Relaxed point defects in SO8La4Se2Cu2 (Ccce)

Each is one defect in a periodic cell, named by the atoms that it adds and removes. Nearby atoms may have rearranged, and its site needn't be the most stable one. Unless it was free, the lattice is the bulk crystal's, which may come from another functional.

Cu in place of one S atom (Cu17La32O64S7Se16, charge -5), relaxed in r2SCAN:
136
Lattice="0 11.6202 0 0 0 11.6203 16.1007 2.9051 5.8102" pbc="T T T"
S 0 5.808 0.001
O 0.907 6.643 0.817
O 1.399 1.038 1.041
O 3.742 10.197 1.419
O 3.985 1.497 1.496
O 3.696 4.374 1.458
O 3.709 7.265 1.495
O 0.838 9.525 2.095
O 0.902 3.823 2.17
La 2.399 11.707 2.753
S 0.006 2.945 2.95
La 4.959 2.923 2.921
La 2.487 5.816 2.887
Se 6.599 5.812 2.896
La 4.868 8.738 2.877
Se 6.622 11.586 2.911
O 0.962 7.872 3.746
O 0.904 2.168 3.827
Cu 8.049 7.281 4.32
O 3.704 10.12 4.35
O 3.7 1.458 4.375
O 3.704 4.354 4.354
Cu 8.039 4.389 4.375
O 3.704 7.23 4.382
Cu 8.038 10.171 4.383
Cu 8.058 13.037 4.356
O 0.907 4.986 4.984
O 0.906 10.801 4.975
La 13.707 5.652 5.721
S 0 0 5.809
La 2.492 2.886 5.818
Se 6.611 2.905 5.801
La 11.116 2.906 5.813
Cu 16.097 2.94 5.83
S 0.001 5.81 5.809
La 4.9 5.815 5.81
Se 9.456 5.853 5.833
La 2.485 8.726 5.798
Se 6.577 8.698 5.792
La 11.265 8.714 5.815
La 4.836 11.613 5.807
Se 9.484 11.597 5.815
La 13.701 11.77 5.899
O 0.908 0.814 6.644
O 0.902 6.637 6.636
O 15.195 7.879 6.63
O 14.708 13.477 6.847
O 12.36 4.326 7.231
O 3.709 4.386 7.231
Cu 8.058 10.096 7.227
O 3.69 10.157 7.243
O 3.715 1.495 7.265
Cu 8.051 1.491 7.267
Cu 8.051 4.347 7.264
O 3.692 7.264 7.266
Cu 8.03 7.29 7.288
O 12.392 7.256 7.312
O 12.406 10.147 7.275
O 12.117 13.026 7.313
O 0.895 9.451 7.796
O 0.965 3.745 7.871
O 15.267 4.997 7.91
O 15.203 10.699 7.976
La 13.707 2.813 8.56
S 0 2.945 8.672
La 4.872 2.879 8.735
Se 9.48 2.938 8.747
La 2.482 5.798 8.729
Se 6.583 5.805 8.709
La 11.233 5.782 8.694
La 4.954 8.69 8.691
Se 9.499 8.714 8.732
La 13.616 8.707 8.703
Se 6.647 11.619 8.674
La 11.144 11.6 8.741
S 16.098 11.578 8.755
La 2.394 11.529 8.874
O 0.841 2.093 9.522
O 0.893 7.793 9.451
O 15.142 6.65 9.56
O 15.2 12.355 9.633
O 3.706 4.35 10.118
Cu 8.067 7.222 10.141
O 3.982 10.118 10.118
O 3.747 1.421 10.199
Cu 8.039 4.395 10.185
O 12.395 4.404 10.166
O 3.686 7.243 10.157
O 12.396 7.292 10.199
Cu 8.039 10.188 10.188
O 12.398 10.167 10.168
Cu 8.064 13.054 10.162
O 12.405 13.064 10.19
O 1.384 10.572 10.572
O 15.195 3.725 10.786
O 0.907 4.975 10.803
O 15.197 9.539 10.793
La 2.391 8.871 11.53
Se 6.617 2.924 11.597
La 11.263 2.908 11.62
La 4.83 5.81 11.616
Se 9.519 5.827 11.624
La 13.615 5.795 11.616
Se 6.635 8.678 11.617
La 11.199 8.714 11.627
La 4.982 11.613 11.617
Se 9.493 11.625 11.64
La 13.61 11.632 11.629
La 2.396 2.753 11.708
O 15.199 7.888 12.445
O 15.191 13.708 12.452
Cu 8.055 4.391 13.035
O 12.39 10.14 13.049
Cu 8.03 1.47 13.086
O 12.408 4.363 13.055
Cu 8.046 7.279 13.097
O 12.405 7.26 13.079
Cu 8.068 10.139 13.062
O 12.385 13.026 13.079
O 15.204 5.072 13.604
O 15.135 10.777 13.681
Se 9.453 2.909 14.512
La 11.149 5.832 14.507
Se 9.516 8.723 14.541
La 13.617 8.723 14.54
S 16.098 11.578 14.484
La 11.224 11.644 14.557
La 13.7 2.992 14.679
O 15.204 6.727 15.261
O 15.255 12.427 15.334
O 12.112 4.405 15.935
O 12.392 10.17 15.934
O 12.412 7.281 15.975
O 12.351 13.104 16.011
O 14.708 3.944 16.381
O 15.192 9.545 16.615

Cu in place of one S atom (Cu17La32O64S7Se16, charge -4, atomic moments summing to 0.9 μB), loosely relaxed in r2SCAN:
136
Lattice="0 11.6202 0 0 0 11.6203 16.1007 2.9051 5.8102" pbc="T T T"
S 0.002 5.81 0
O 0.91 6.646 0.816
O 1.37 0.957 0.965
O 3.74 10.191 1.421
O 3.937 1.5 1.498
O 3.69 4.376 1.45
O 3.694 7.275 1.488
O 0.912 3.78 2.128
O 0.844 9.54 2.081
La 2.429 11.692 2.778
S 0.012 2.907 2.912
La 4.954 2.925 2.921
La 2.476 5.813 2.885
Se 6.594 5.813 2.896
La 4.881 8.725 2.885
Se 6.609 11.594 2.904
O 0.953 7.884 3.733
O 0.915 2.126 3.783
O 3.691 4.348 4.35
Cu 8.048 7.281 4.323
O 3.693 10.124 4.336
O 3.697 1.452 4.377
Cu 8.036 4.389 4.376
O 3.69 7.229 4.379
Cu 8.035 10.181 4.378
Cu 8.055 13.037 4.352
O 0.896 4.981 4.98
O 0.909 10.801 4.975
La 13.684 5.662 5.721
S 0.002 -0.001 5.809
La 2.479 2.884 5.815
Se 6.603 2.905 5.801
La 11.116 2.909 5.814
La 4.895 5.816 5.807
Se 9.456 5.85 5.832
La 2.478 8.726 5.796
Se 6.578 8.705 5.795
La 11.259 8.713 5.816
La 4.85 11.614 5.804
Se 9.481 11.603 5.815
La 13.674 11.765 5.906
O 0.912 0.816 6.643
O 0.895 6.638 6.635
O 15.198 7.884 6.632
O 14.735 13.524 6.817
O 12.358 4.323 7.231
O 3.695 4.385 7.228
Cu 8.057 10.118 7.24
O 3.689 10.164 7.234
O 3.703 1.49 7.272
Cu 8.044 1.487 7.272
Cu 8.049 4.35 7.266
O 3.681 7.267 7.267
Cu 8.03 7.29 7.286
O 12.401 7.251 7.307
O 12.406 10.146 7.279
O 12.137 13.024 7.319
O 0.911 9.489 7.834
O 0.955 3.729 7.885
O 15.274 4.956 7.867
O 15.198 10.722 7.956
La 13.676 2.813 8.578
La 4.883 2.889 8.724
Se 9.476 2.935 8.746
La 2.475 5.798 8.727
Se 6.578 5.806 8.709
La 11.231 5.787 8.697
S 0.01 8.707 8.707
La 4.949 8.686 8.686
Se 9.495 8.714 8.732
La 13.621 8.705 8.702
Se 6.631 11.622 8.684
La 11.14 11.597 8.748
S 16.095 11.594 8.74
La 2.433 11.548 8.836
O 0.846 2.076 9.541
O 15.153 6.613 9.523
O 0.911 7.834 9.488
O 15.197 12.375 9.615
O 3.692 4.337 10.122
Cu 8.064 7.227 10.145
O 3.94 10.113 10.109
O 3.746 1.423 10.194
Cu 8.037 4.391 10.188
O 12.401 4.398 10.162
O 3.685 7.237 10.163
O 12.408 7.291 10.198
Cu 8.037 10.188 10.189
O 12.403 10.17 10.168
Cu 8.061 13.057 10.169
O 12.405 13.063 10.198
O 1.371 10.652 10.641
O 15.197 3.727 10.789
O 0.91 4.977 10.802
O 15.192 9.54 10.792
La 2.43 8.842 11.54
Se 6.608 2.921 11.601
La 11.255 2.909 11.626
La 4.843 5.807 11.615
Se 9.513 5.828 11.623
La 13.621 5.794 11.614
Se 6.625 8.684 11.616
La 11.206 8.715 11.628
S 16.095 8.714 11.618
Cu 0.068 11.603 11.622
La 4.968 11.609 11.615
Se 9.492 11.625 11.642
La 13.617 11.632 11.636
La 2.424 2.775 11.693
O 15.196 7.886 12.447
O 15.197 13.704 12.451
Cu 8.053 4.387 13.034
Cu 8.031 1.47 13.086
O 12.408 4.367 13.054
Cu 8.043 7.282 13.094
O 12.41 7.259 13.08
Cu 8.066 10.141 13.062
O 12.403 10.143 13.053
O 12.397 13.034 13.088
O 15.2 5.047 13.629
O 15.153 10.81 13.715
Se 9.453 2.912 14.515
La 11.144 5.838 14.503
S 16.098 5.831 14.5
Se 9.511 8.727 14.54
La 13.621 8.726 14.542
La 11.227 11.644 14.555
La 13.679 2.997 14.675
O 15.2 6.705 15.283
O 15.27 12.465 15.372
O 12.139 4.41 15.933
O 12.402 10.178 15.943
O 12.412 7.285 15.972
O 12.354 13.108 16.017
O 14.738 3.902 16.429
O 15.196 9.546 16.609

O in place of one La atom (Cu16La31O65S8Se16, charge -1), relaxed in r2SCAN:
136
Lattice="0 11.6202 0 0 0 11.6203 16.1007 2.9051 5.8102" pbc="T T T"
O 0.952 0.697 0.66
O 0.624 6.636 1.179
O 3.639 4.391 1.436
O 3.774 10.235 1.444
O 3.644 1.489 1.466
O 3.686 7.26 1.485
O 1.044 9.421 1.669
O 0.945 3.546 2.207
S 0.106 9.223 2.799
La 4.907 2.91 2.874
La 2.427 5.809 2.931
Se 6.599 5.839 2.905
La 4.884 8.727 2.923
La 2.424 11.609 2.883
Se 6.585 11.638 2.891
O 0.636 1.761 3.733
O 0.85 8.483 3.815
O 3.693 1.431 4.331
O 3.776 4.379 4.304
Cu 8.059 7.311 4.341
O 3.65 10.172 4.322
Cu 8.043 10.188 4.294
Cu 7.999 4.394 4.398
O 3.657 7.244 4.363
Cu 8.038 13.003 4.399
O 1.01 4.559 5.06
S 0.083 5.678 5.355
O 0.868 10.737 5.614
La 2.604 2.926 5.806
Se 6.569 2.903 5.801
La 11.164 2.877 5.79
Se 9.488 5.848 5.8
La 13.598 5.774 5.8
La 4.906 5.853 5.81
La 2.386 8.724 5.813
Se 6.612 8.747 5.802
La 11.216 8.712 5.81
La 4.891 11.608 5.793
Se 9.517 11.565 5.806
La 13.636 11.613 5.802
S 16.012 8.693 6.022
O 0.869 6.671 6.082
S 0.111 0.134 6.334
O 15.124 13.693 6.394
O 1.028 1.283 6.513
O 15.148 7.721 6.737
O 12.358 4.307 7.22
Cu 8.037 4.373 7.207
O 3.666 10.211 7.249
Cu 8.021 13.019 7.191
O 12.358 13.033 7.228
O 3.779 1.468 7.307
O 3.706 4.42 7.278
O 12.376 7.21 7.291
O 3.668 7.285 7.29
Cu 8.042 7.3 7.27
O 12.454 10.115 7.309
Cu 8.067 10.157 7.325
O 15.168 4.91 7.712
O 0.875 8.952 7.847
O 0.704 4.089 7.911
O 14.968 11.453 8.196
La 13.614 2.842 8.695
La 4.906 2.931 8.736
Se 9.438 2.892 8.668
S 16.018 5.623 8.689
La 11.165 5.735 8.698
Se 6.599 5.832 8.691
La 2.443 5.861 8.736
La 13.618 8.627 8.745
La 4.911 8.743 8.682
Se 9.526 8.717 8.741
Se 6.6 11.634 8.719
La 2.441 11.656 8.682
La 11.198 11.689 8.749
S 0.085 8.25 8.853
O 15.894 13.49 9.083
O 0.953 2.281 9.412
O 15.074 6.431 9.491
O 15.778 9.107 9.849
O 1.014 7.958 9.973
O 12.27 13.159 10.001
Cu 7.984 4.316 10.104
O 12.46 4.384 10.121
Cu 8.058 7.239 10.148
O 3.715 10.202 10.12
O 3.649 1.456 10.181
Cu 8.05 1.467 10.204
O 3.643 4.361 10.152
O 3.781 7.237 10.162
O 12.312 7.26 10.175
Cu 8.034 10.195 10.172
O 12.391 10.125 10.434
O 0.738 10.795 10.489
O 0.942 5.107 11.019
O 14.967 3.422 11.462
La 11.262 2.813 11.598
La 2.418 2.919 11.62
Se 6.561 2.931 11.62
Se 9.439 5.739 11.612
La 4.899 5.803 11.631
La 13.627 5.781 11.613
La 10.986 8.492 11.628
La 2.596 8.742 11.605
Se 6.608 8.714 11.611
O 13.029 10.721 11.612
Se 9.488 11.619 11.624
La 4.907 11.668 11.609
O 14.992 8.126 11.9
O 12.4 10.136 12.799
Cu 8.041 1.471 13.017
Cu 8.045 4.324 13.13
O 12.381 4.371 13.057
O 12.358 7.237 13.08
Cu 8.033 7.277 13.094
Cu 8.036 10.188 13.091
O 12.275 13.176 13.21
O 15.906 14.201 13.513
O 15.117 5.251 13.705
O 15.764 9.839 14.154
La 13.615 2.897 14.481
La 11.161 5.76 14.522
S 16.052 6.027 14.536
Se 9.528 8.728 14.498
La 13.626 8.663 14.517
La 11.206 11.715 14.473
Se 9.437 2.89 14.573
O 15.008 11.914 15.11
O 15.184 6.74 15.508
O 12.364 4.365 15.948
O 12.4 10.158 15.864
O 12.386 7.274 15.991
O 12.424 13.076 16.01
O 15.205 3.869 16.511
O 15.078 9.491 16.825
S 16.061 2.907 17.239

O in place of one La atom (Cu16La31O65S8Se16, charge -3), relaxed in r2SCAN:
136
Lattice="0 11.6202 0 0 0 11.6203 16.1007 2.9051 5.8102" pbc="T T T"
O 1.022 0.672 0.624
O 0.708 6.617 1.149
O 3.661 1.465 1.448
O 3.658 4.362 1.415
O 3.804 10.209 1.437
O 3.711 7.227 1.485
O 1.062 9.422 1.607
O 1.027 3.555 2.229
S 0.151 9.229 2.759
S 0 2.712 2.889
La 4.92 2.895 2.861
La 2.45 5.782 2.92
Se 6.586 5.798 2.888
La 4.918 8.683 2.925
La 2.458 11.576 2.869
Se 6.549 11.612 2.919
O 0.742 1.744 3.717
O 0.929 8.508 3.764
O 3.717 1.405 4.319
O 3.797 4.348 4.294
Cu 8.068 7.227 4.335
O 3.681 10.144 4.309
O 3.683 7.219 4.357
Cu 8.049 10.208 4.369
Cu 8.053 13.02 4.36
Cu 8.029 4.453 4.459
O 1.073 4.557 5.126
S 0.146 5.702 5.279
O 0.898 10.722 5.574
La 2.619 2.885 5.789
Se 6.571 2.896 5.8
La 11.22 2.87 5.825
La 4.923 5.822 5.805
La 13.571 5.812 5.823
La 2.409 8.714 5.793
Se 6.581 8.703 5.796
La 4.918 11.582 5.784
Se 9.49 11.624 5.836
La 13.643 11.627 5.825
Se 9.485 5.866 5.865
La 11.218 8.769 5.851
O 0.891 6.726 6.007
S 16.081 8.687 5.99
S 0.124 0.113 6.291
O 15.149 13.731 6.393
O 1.061 1.239 6.532
O 15.252 7.683 6.686
Cu 8.066 4.331 7.232
O 12.375 4.342 7.25
Cu 8.07 10.139 7.246
O 12.494 10.135 7.248
O 3.67 10.186 7.234
O 3.782 1.446 7.292
Cu 8.042 1.469 7.267
O 3.704 4.391 7.263
O 12.376 7.238 7.301
O 3.674 7.258 7.273
Cu 8.062 7.33 7.328
O 12.415 13.07 7.263
O 15.263 4.922 7.704
O 0.922 8.941 7.838
O 0.667 4.072 7.893
O 15.021 11.44 8.19
Se 6.525 11.605 8.642
La 4.905 2.91 8.719
Se 9.501 2.926 8.721
La 13.664 2.904 8.696
La 2.434 5.832 8.714
Se 6.596 5.796 8.695
La 4.905 8.706 8.662
La 13.679 8.674 8.739
La 2.441 11.629 8.66
La 11.218 5.813 8.774
S 0.142 8.21 8.836
Se 9.509 8.761 8.769
La 11.386 11.609 8.918
O 15.949 13.497 9.04
O 1.016 2.263 9.378
O 15.169 6.396 9.526
O 15.98 9.057 9.709
Cu 7.949 1.573 9.961
O 1.05 8.005 9.988
Cu 7.852 10.018 10.027
O 3.648 4.325 10.13
O 12.473 4.405 10.148
O 3.782 7.194 10.139
O 12.516 10.034 10.057
O 3.711 10.179 10.109
O 12.465 13.224 10.05
O 3.652 1.425 10.171
Cu 8.045 4.376 10.194
Cu 8.064 7.241 10.151
O 12.411 7.251 10.187
O 0.69 10.819 10.426
O 1.012 5.131 10.956
O 15.026 3.45 11.379
O 10.649 11.54 11.541
La 11.344 2.761 11.612
La 2.425 2.897 11.603
Se 6.538 2.924 11.603
La 4.92 5.764 11.606
Se 9.487 5.824 11.632
La 13.642 5.822 11.629
Se 6.504 8.637 11.605
La 2.64 8.699 11.607
La 11.386 8.91 11.642
La 4.912 11.645 11.587
O 14.998 8.227 11.748
Se 8.842 11.664 11.669
Cu 8.073 4.344 13.037
O 12.399 4.386 13.067
O 12.494 7.241 13.126
Cu 8.04 7.273 13.085
Cu 7.925 9.952 13.19
O 12.454 10.057 13.249
O 12.394 13.229 13.222
Cu 7.965 1.676 13.297
O 15.869 14.148 13.442
O 15.137 5.193 13.731
O 15.94 9.756 14.161
La 11.342 11.634 14.391
La 13.633 2.942 14.522
La 11.22 5.839 14.496
S 16.065 5.993 14.543
Se 9.492 8.717 14.549
Se 9.477 2.98 14.613
La 13.661 8.745 14.585
O 15.007 11.798 15.037
O 15.228 6.676 15.549
O 12.363 4.397 15.969
O 12.371 7.298 16.028
O 12.397 10.187 16.021
O 12.469 13.109 16.03
O 15.237 3.938 16.546
O 15.139 9.504 16.831
S 16.077 2.931 17.224

O in place of one La atom (Cu16La31O65S8Se16, charge -4, atomic moments summing to 0.8 μB), loosely relaxed in r2SCAN:
136
Lattice="0 11.6202 0 0 0 11.6203 16.1007 2.9051 5.8102" pbc="T T T"
O 1.026 0.678 0.632
O 0.685 6.591 1.175
O 3.69 1.481 1.45
O 3.646 4.38 1.43
O 3.84 10.229 1.443
O 3.698 7.244 1.496
O 1.099 9.425 1.612
O 1.029 3.553 2.241
S 0.165 9.236 2.75
S -0.001 2.708 2.893
La 4.92 2.909 2.875
La 2.444 5.798 2.934
Se 6.583 5.806 2.897
La 4.919 8.695 2.934
La 2.486 11.595 2.856
Se 6.501 11.62 3.003
O 0.736 1.732 3.715
O 0.925 8.503 3.763
O 3.706 1.421 4.33
O 3.796 4.362 4.305
Cu 8.068 7.23 4.337
O 3.663 10.151 4.315
Cu 8.051 4.422 4.425
O 3.682 7.227 4.366
Cu 8.056 10.209 4.36
Cu 8.056 13.026 4.36
O 1.081 4.573 5.129
S 0.136 5.703 5.297
O 0.872 10.698 5.589
La 2.613 2.896 5.799
Se 6.569 2.912 5.8
La 11.2 2.855 5.814
La 4.928 5.831 5.81
Se 9.476 5.844 5.846
La 13.552 5.803 5.813
La 2.408 8.716 5.8
Se 6.584 8.705 5.794
La 11.208 8.761 5.835
La 4.917 11.596 5.79
Se 9.492 11.622 5.833
La 13.599 11.62 5.817
O 0.875 6.732 6.027
S 16.075 8.675 5.993
S 0.127 0.105 6.312
O 15.164 13.719 6.381
O 1.085 1.219 6.532
O 15.253 7.648 6.665
Cu 8.064 4.333 7.235
O 12.365 4.335 7.233
Cu 8.074 10.148 7.25
O 12.48 10.115 7.234
O 3.66 10.195 7.235
O 3.784 1.467 7.299
Cu 8.049 1.472 7.254
O 3.708 4.405 7.265
O 12.361 7.218 7.285
O 3.679 7.266 7.273
Cu 8.054 7.315 7.31
O 12.399 13.073 7.255
O 15.259 4.929 7.702
O 0.69 4.069 7.9
O 0.937 8.93 7.871
O 15.036 11.458 8.161
Se 6.507 11.618 8.592
La 4.915 2.928 8.721
Se 9.497 2.921 8.72
La 13.668 2.908 8.67
La 2.438 5.845 8.716
Se 6.595 5.804 8.692
La 13.682 8.642 8.705
La 4.914 8.716 8.657
Se 9.516 8.734 8.743
La 2.476 11.649 8.68
La 11.201 5.797 8.771
S 0.146 8.21 8.87
La 11.393 11.596 8.99
O 15.97 13.507 9.028
O 1.028 2.253 9.376
O 15.17 6.389 9.537
O 15.953 9.062 9.735
Cu 7.874 1.646 9.943
Cu 7.826 9.977 9.948
O 1.044 8.015 10.031
O 12.589 10.009 10.032
O 12.532 13.223 10.036
O 3.641 4.341 10.127
O 12.459 4.392 10.131
O 3.78 7.207 10.131
O 3.757 10.2 10.106
O 3.693 1.441 10.183
Cu 8.046 4.37 10.192
O 12.395 7.242 10.168
Cu 8.063 7.255 10.159
O 0.72 10.829 10.429
O 1.017 5.144 10.955
O 15.027 3.453 11.41
O 10.83 11.523 11.526
La 11.347 2.673 11.6
La 2.455 2.9 11.607
Se 6.486 3.007 11.608
La 4.916 5.783 11.615
Se 9.482 5.822 11.628
La 13.594 5.809 11.625
Se 6.489 8.607 11.605
La 2.679 8.739 11.599
La 11.387 8.984 11.626
Se 8.575 11.643 11.64
La 5.015 11.654 11.601
O 15.004 8.204 11.781
Cu 8.074 4.343 13.038
O 12.378 4.369 13.068
O 12.476 7.23 13.128
Cu 8.041 7.278 13.079
O 12.521 10.043 13.248
O 12.457 13.223 13.217
Cu 7.887 1.673 13.288
Cu 7.876 9.942 13.263
O 15.883 14.154 13.471
O 15.15 5.201 13.721
O 15.947 9.753 14.2
La 11.344 11.62 14.305
La 13.631 2.953 14.53
La 11.201 5.828 14.478
S 16.079 5.988 14.542
Se 9.494 8.715 14.548
Se 9.467 2.942 14.573
La 13.659 8.716 14.595
O 15.011 11.804 15.056
O 15.243 6.666 15.551
O 12.349 4.394 15.964
O 12.36 7.278 16.021
O 12.378 10.173 16.005
O 12.45 13.11 16.017
O 15.245 3.934 16.546
O 15.126 9.497 16.848
S 16.09 2.931 17.223

O in place of one Cu atom (Cu15La32O65S8Se16, charge -1), loosely relaxed in r2SCAN:
136
Lattice="0 11.6202 0 0 0 11.6203 16.1007 2.9051 5.8102" pbc="T T T"
O 0.916 0.835 0.819
O 0.913 6.655 0.818
O 3.698 4.381 1.418
O 3.639 10.188 1.406
O 3.737 1.457 1.495
O 3.729 7.301 1.451
O 0.921 3.747 2.083
O 0.901 9.553 2.079
La 4.981 8.791 2.829
S 0.008 2.922 2.901
La 4.925 2.911 2.902
La 2.513 5.84 2.884
Se 6.6 5.815 2.888
S -0.002 8.722 2.9
La 2.473 11.626 2.899
Se 6.745 11.831 3.3
O 0.905 2.088 3.729
O 0.907 7.89 3.718
O 3.694 4.345 4.323
Cu 8.061 7.228 4.347
O 3.703 10.155 4.303
O 3.652 1.443 4.391
Cu 8.061 4.409 4.355
O 3.7 7.247 4.365
Cu 8.386 1.73 4.53
Cu 8.061 10.257 4.6
O 0.909 5.007 4.975
O 0.902 10.807 4.981
S -0.001 0.01 5.813
La 2.478 2.913 5.809
Se 6.596 2.854 5.755
La 11.222 2.954 5.81
S -0.002 5.827 5.802
La 4.918 5.825 5.782
Se 9.53 5.831 5.813
La 13.643 5.849 5.809
La 2.493 8.711 5.774
Se 6.589 8.683 5.839
La 11.188 8.744 5.813
La 4.87 11.616 5.828
La 13.611 11.642 5.806
Se 9.58 11.678 5.909
O 0.905 0.826 6.646
O 0.901 6.654 6.631
O 15.206 7.905 6.643
O 15.198 13.714 6.636
Cu 8.055 4.301 7.156
O 3.703 4.384 7.218
O 12.443 4.367 7.241
O 3.66 10.177 7.236
O 12.425 10.159 7.233
O 3.674 1.482 7.302
Cu 8.066 1.522 7.337
O 3.68 7.277 7.261
Cu 8.052 7.252 7.261
O 12.424 7.261 7.28
Cu 8.058 10.159 7.265
O 12.437 13.078 7.297
O 0.904 3.74 7.876
O 15.206 5.004 7.878
O 0.898 9.545 7.878
O 15.193 10.805 7.879
Se 6.606 5.709 8.623
S -0.001 2.921 8.711
La 4.915 2.895 8.732
La 13.631 2.928 8.726
Se 9.529 2.956 8.715
La 2.477 5.802 8.695
La 11.2 5.833 8.713
La 4.908 8.693 8.693
Se 9.537 8.714 8.674
La 13.634 8.738 8.71
La 2.491 11.616 8.736
Se 6.594 11.631 8.68
La 11.192 11.651 8.735
O 0.906 2.104 9.545
O 15.198 6.649 9.537
O 0.898 7.89 9.527
O 15.192 12.445 9.544
Cu 8.123 7.094 9.957
O 3.669 4.322 10.125
O 12.414 4.403 10.146
O 3.707 10.122 10.135
Cu 8.049 10.198 10.084
O 12.434 10.21 10.135
O 3.695 1.425 10.197
Cu 8.054 1.498 10.176
Cu 8.057 4.354 10.237
O 3.679 7.213 10.162
O 12.419 7.31 10.184
O 12.417 13.126 10.205
O 15.195 3.75 10.803
O 0.909 4.994 10.794
O 15.191 9.561 10.79
O 0.91 10.795 10.794
Se 6.629 8.503 11.384
S 0.006 0.007 11.617
La 2.506 2.89 11.621
Se 6.602 2.916 11.61
La 11.164 2.925 11.626
S 0.006 5.824 11.618
La 4.927 5.784 11.588
Se 9.537 5.839 11.618
La 13.611 5.835 11.622
La 2.486 8.703 11.604
La 11.174 8.755 11.603
La 4.979 11.568 11.644
Se 9.486 11.618 11.56
La 13.613 11.641 11.624
O 15.192 7.904 12.436
O 15.186 13.707 12.441
Cu 8.204 9.861 12.675
Cu 8.064 4.325 13.038
O 12.415 4.356 13.043
O 12.386 10.173 13.049
Cu 8.062 7.24 13.06
O 12.396 7.269 13.098
O 12.396 13.067 13.097
O 6.454 10.666 13.472
O 15.194 4.994 13.702
O 15.18 10.804 13.693
La 13.616 2.925 14.518
Se 9.575 3.025 14.519
La 11.182 5.831 14.535
La 13.604 8.746 14.517
S 16.094 11.627 14.516
La 11.145 11.658 14.513
Se 9.387 8.821 14.57
O 15.192 6.662 15.337
O 15.191 12.454 15.346
O 12.392 10.225 15.942
O 12.454 4.427 15.955
O 12.408 7.324 16.002
O 12.411 13.126 15.999
O 15.203 3.738 16.598
O 15.19 9.55 16.606

O in place of one Cu atom (Cu15La32O65S8Se16, charge -3), relaxed in r2SCAN:
136
Lattice="0 11.6202 0 0 0 11.6203 16.1007 2.9051 5.8102" pbc="T T T"
S 0.012 0.009 0.007
O 0.921 0.814 0.849
O 0.891 6.635 0.824
O 3.672 4.341 1.44
O 3.704 10.14 1.44
O 3.708 1.474 1.498
O 3.646 7.246 1.493
O 0.903 3.751 2.074
O 0.914 9.533 2.066
S -0.001 2.918 2.892
La 4.952 2.87 2.904
La 2.483 5.785 2.904
S 0.004 8.715 2.893
La 4.919 8.693 2.891
La 2.519 11.6 2.894
Se 6.568 5.799 2.963
Se 6.55 11.658 3.115
O 0.899 2.081 3.708
O 0.902 7.873 3.711
O 3.691 4.316 4.327
Cu 8.045 7.295 4.288
O 3.66 10.098 4.328
O 3.664 1.426 4.384
Cu 8.078 1.505 4.406
Cu 8.059 4.407 4.427
O 3.683 7.215 4.387
Cu 8.034 10.193 4.387
O 0.896 4.982 4.99
O 0.91 10.826 4.968
S 0.008 0.021 5.806
La 2.49 2.892 5.804
Se 6.561 2.945 5.801
La 11.168 2.956 5.813
La 4.927 5.788 5.802
Se 9.511 5.911 5.815
La 13.609 5.856 5.813
La 2.474 8.7 5.804
Se 6.599 8.676 5.801
La 11.165 8.768 5.808
La 4.935 11.595 5.799
Se 9.547 11.636 5.819
La 13.603 11.652 5.812
O 0.915 0.839 6.638
O 0.895 6.632 6.643
O 15.181 7.892 6.632
O 15.205 13.697 6.63
Cu 8.062 1.522 7.238
O 3.691 4.37 7.226
Cu 8.053 4.361 7.202
O 12.424 4.385 7.227
O 3.66 10.158 7.218
Cu 8.054 10.153 7.234
O 12.402 10.17 7.229
O 3.671 1.48 7.276
O 3.68 7.266 7.272
Cu 8.057 7.328 7.328
O 12.386 7.279 7.286
O 12.424 13.09 7.289
O 0.898 3.739 7.885
O 15.196 5.01 7.86
O 0.904 9.553 7.9
O 15.185 10.808 7.876
Se 6.552 11.637 8.49
Se 6.574 5.795 8.63
La 4.948 2.866 8.709
Se 9.519 2.98 8.652
La 13.643 2.953 8.701
La 2.478 5.784 8.701
La 11.166 5.828 8.715
La 4.915 8.687 8.706
La 13.613 8.744 8.706
La 2.517 11.606 8.71
La 11.184 11.689 8.739
Se 9.501 8.772 8.763
O 0.903 2.074 9.524
O 15.188 6.641 9.531
O 0.897 7.891 9.543
O 15.214 12.451 9.536
O 3.665 4.289 10.113
Cu 8.099 4.447 10.116
O 12.421 4.434 10.128
Cu 8.043 7.202 10.085
Cu 7.884 10.016 10.069
O 3.688 10.089 10.115
O 12.463 10.221 10.108
O 3.71 1.424 10.158
O 3.637 7.188 10.17
O 12.41 7.33 10.191
O 12.511 13.186 10.168
O 15.196 3.762 10.807
O 0.896 4.979 10.795
O 15.192 9.548 10.797
O 0.913 10.818 10.785
La 2.518 2.854 11.615
La 11.173 2.919 11.619
Se 6.644 3.097 11.622
La 4.898 5.745 11.604
Se 9.554 5.848 11.62
La 13.598 5.844 11.62
Se 6.454 8.296 11.601
La 2.504 8.688 11.619
S 16.091 8.717 11.622
La 11.175 8.777 11.619
O 7.189 11.092 11.607
La 5.033 11.56 11.609
Se 10.033 11.732 11.628
La 13.601 11.662 11.622
Cu 8.019 12.879 11.611
O 15.181 7.893 12.446
O 15.212 13.711 12.438
Cu 8.122 4.45 13.137
O 12.415 4.371 13.058
Cu 8.05 7.241 13.139
O 12.403 7.267 13.105
Cu 7.962 10.097 13.145
O 12.46 10.15 13.062
O 12.509 13.111 13.151
O 15.193 4.994 13.684
O 15.193 10.813 13.698
La 13.643 2.949 14.54
La 11.169 5.826 14.529
S 16.099 5.812 14.518
La 13.613 8.742 14.527
Se 9.485 8.782 14.482
S 16.098 11.63 14.531
La 11.184 11.691 14.509
Se 9.51 2.982 14.601
O 15.189 6.632 15.346
O 15.193 12.454 15.362
O 12.402 10.227 15.95
O 12.431 4.438 15.959
O 12.393 7.334 16.006
O 12.423 13.147 16.022
O 15.206 3.762 16.635
O 15.185 9.54 16.599
S 16.093 8.715 17.425
